Relaxed surfaces of K3TaNb2B6O18 (Pmn21)

Miller indices refer to the conventional cell with roughly a = 7.4 Å, b = 11.8 Å, c = 9.2 Å. A slab's termination, or an adsorbate's site, needn't be the most stable one. Unless it was free, the lattice is the bulk crystal's, which may come from another functional.

A (010) slab (12 B, 6 K, 4 Nb, 36 O and 2 Ta atoms), relaxed in r2SCAN with the first 22 atoms held:
60
Lattice="7.4258 0 0 0 9.2162 0 0 0 28.6892" pbc="T T F"
K 0 9.215 12.277
K 3.713 4.607 12.455
O 0 5.577 13.013
Ta 3.713 0.98 13.534
O 2.296 2.317 13.694
O 5.129 2.317 13.694
O 2.355 8.734 13.789
O 5.071 8.734 13.789
O 0 2.271 14.148
B 1.234 2.924 14.274
B 6.192 2.924 14.274
B 2.48 7.534 14.407
B 4.946 7.534 14.407
O 3.713 6.876 14.51
O 1.36 4.11 14.911
O 6.066 4.11 14.911
O 1.423 6.928 14.992
O 6.003 6.928 14.992
Nb 0 5.586 15.149
O 3.713 0.987 15.675
K 0 9.197 16.229
K 3.713 4.61 16.4
O 3.713 0.947 7.705
K 0 0.269 8.507
Nb 3.713 0.999 9.428
O 2.256 2.294 9.715
O 5.17 2.294 9.715
O 2.338 8.71 9.734
O 5.088 8.71 9.734
O 0 2.26 10.309
B 1.234 2.933 10.281
B 6.192 2.933 10.281
B 2.485 7.577 10.434
B 4.941 7.577 10.434
O 1.321 4.207 10.767
O 6.105 4.207 10.767
O 3.713 7.022 10.785
O 1.37 6.897 10.863
O 6.056 6.897 10.863
Ta 0 5.596 11.24
O 3.713 0.951 11.747
O 0 5.566 16.921
Nb 3.713 0.993 17.437
O 2.341 2.293 17.824
O 5.085 2.293 17.824
O 0 2.414 17.904
O 2.393 8.808 17.901
O 5.033 8.808 17.901
B 1.226 2.972 18.25
B 6.2 2.972 18.25
O 3.713 6.867 18.383
B 2.479 7.54 18.398
B 4.946 7.54 18.398
O 1.371 4.11 18.946
O 6.054 4.11 18.946
O 1.453 6.904 18.963
O 5.973 6.904 18.963
Nb 0 5.612 19.266
K 3.713 4.862 20.167
O 0 5.563 20.989

A (010) slab (12 B, 6 K, 4 Nb, 36 O and 2 Ta atoms), relaxed in r2SCAN with the first 22 atoms held:
60
Lattice="7.4258 0 0 0 9.2162 0 0 0 28.7074" pbc="T T F"
K 0 9.197 12.291
K 3.713 4.61 12.461
O 0 5.585 13.013
Nb 3.713 0.988 13.54
O 2.294 2.325 13.711
O 5.132 2.325 13.711
O 2.356 8.732 13.788
O 5.07 8.732 13.788
O 0 2.274 14.176
B 1.231 2.931 14.292
B 6.194 2.931 14.292
B 2.481 7.539 14.416
B 4.944 7.539 14.416
O 3.713 6.882 14.531
O 1.357 4.123 14.919
O 6.069 4.123 14.919
O 1.419 6.933 14.996
O 6.007 6.933 14.996
Nb 0 5.597 15.168
O 3.713 0.977 15.695
K 0 0.002 16.246
K 3.713 4.589 16.416
O 3.713 1.461 7.831
K 3.713 4.177 8.549
Ta 3.713 1.015 9.528
O 2.381 8.752 9.69
O 5.045 8.752 9.69
O 2.311 2.36 9.999
O 5.115 2.36 9.999
B 1.22 3.004 10.402
B 6.206 3.004 10.402
B 2.492 7.606 10.364
B 4.934 7.606 10.364
O 0 2.349 10.531
O 1.316 4.361 10.646
O 6.11 4.361 10.646
O 3.713 6.94 10.566
O 1.393 7.005 10.927
O 6.033 7.005 10.927
Nb 0 5.72 11.249
O 3.713 0.901 11.776
O 0 5.509 16.931
Nb 3.713 1.112 17.459
O 2.32 2.397 17.781
O 5.106 2.397 17.781
O 0 2.332 18.142
O 2.397 8.969 18.062
O 5.029 8.969 18.062
O 3.713 6.957 18.177
B 1.221 2.998 18.344
B 6.205 2.998 18.344
B 2.493 7.612 18.306
B 4.932 7.612 18.306
O 1.402 6.968 18.709
O 6.024 6.968 18.709
O 1.332 4.144 19.017
O 6.093 4.144 19.017
Ta 0 5.623 19.18
K 0 8.785 20.159
O 0 6.069 20.877
